Relaxed surfaces of Sr2F2CN2 (P63/mmc)

Miller indices refer to the conventional cell with roughly a = 4.0 Å, c = 16.7 Å. A slab's termination, or an adsorbate's site, needn't be the most stable one. Unless it was free, the lattice is the bulk crystal's, which may come from another functional.

A (0001) slab (2 C, 4 F, 4 N and 4 Sr atoms), relaxed in r2SCAN+rVV10:
14
Lattice="4.0066 0 0 -2.0033 3.4698 0 0 0 30.5069" pbc="T T F"
F 0 2.313 7.699
Sr 2.003 1.157 8.578
N 0 0 9.845
C 0 0 11.076
N 0 0 12.306
Sr 2.003 1.157 13.555
F 0 2.313 14.454
F 2.003 1.157 16.053
Sr 0 2.313 16.952
N 0 0 18.201
C 0 0 19.431
N 0 0 20.662
Sr 0 2.313 21.928
F 2.003 1.157 22.808

A (10-10) slab (6 C, 12 F, 12 N and 12 Sr atoms), relaxed in r2SCAN+rVV10:
42
Lattice="4.0066 0 0 0 16.7066 0 0 0 25.8094" pbc="T T F"
N 0 2.946 7.933
C 0 4.177 7.917
N 0 5.407 7.933
F 2.003 9.099 8.841
F 2.003 15.961 8.841
Sr 2.003 1.779 8.873
Sr 2.003 6.575 8.873
Sr 0 9.883 9.986
Sr 0 15.177 9.986
F 0 0.844 10.109
F 0 7.509 10.109
N 2.003 11.298 11.012
C 2.003 12.53 11.018
N 2.003 13.762 11.012
N 2.003 2.947 11.257
C 2.003 4.177 11.252
N 2.003 5.406 11.257
F 0 9.151 12.294
F 0 15.909 12.294
Sr 0 1.734 12.376
Sr 0 6.619 12.376
Sr 2.003 10.088 13.433
Sr 2.003 14.972 13.433
F 2.003 0.798 13.515
F 2.003 7.556 13.515
N 0 11.3 14.553
C 0 12.53 14.557
N 0 13.76 14.553
N 0 2.944 14.798
C 0 4.177 14.792
N 0 5.409 14.798
F 2.003 9.197 15.7
F 2.003 15.862 15.7
Sr 2.003 1.53 15.823
Sr 2.003 6.824 15.823
Sr 0 10.132 16.936
Sr 0 14.928 16.936
F 0 0.746 16.968
F 0 7.607 16.968
N 2.003 11.3 17.876
C 2.003 12.53 17.892
N 2.003 13.76 17.876

A (0001) slab (4 C, 8 F, 8 N and 8 Sr atoms), relaxed in r2SCAN+rVV10 with the first 16 atoms held:
28
Lattice="4.0066 0 0 -2.0033 3.4698 0 0 0 47.2135" pbc="T T F"
F 0 2.313 14.454
F 2.003 1.157 16.053
Sr 0 2.313 16.952
N 0 0 18.199
C 0 0 19.43
N 0 0 20.661
Sr 0 2.313 21.909
F 2.003 1.157 22.807
F 0 2.313 24.407
Sr 2.003 1.157 25.305
N 0 0 26.553
C 0 0 27.783
N 0 0 29.014
Sr 2.003 1.157 30.262
F 0 2.313 31.16
F 2.003 1.157 32.76
F 0 2.313 7.699
Sr 2.003 1.157 8.578
N 0 0 9.845
C 0 0 11.076
N 0 0 12.306
Sr 2.003 1.157 13.555
Sr 0 2.313 33.658
N 0 0 34.907
C 0 0 36.138
N 0 0 37.369
Sr 0 2.313 38.635
F 2.003 1.157 39.514
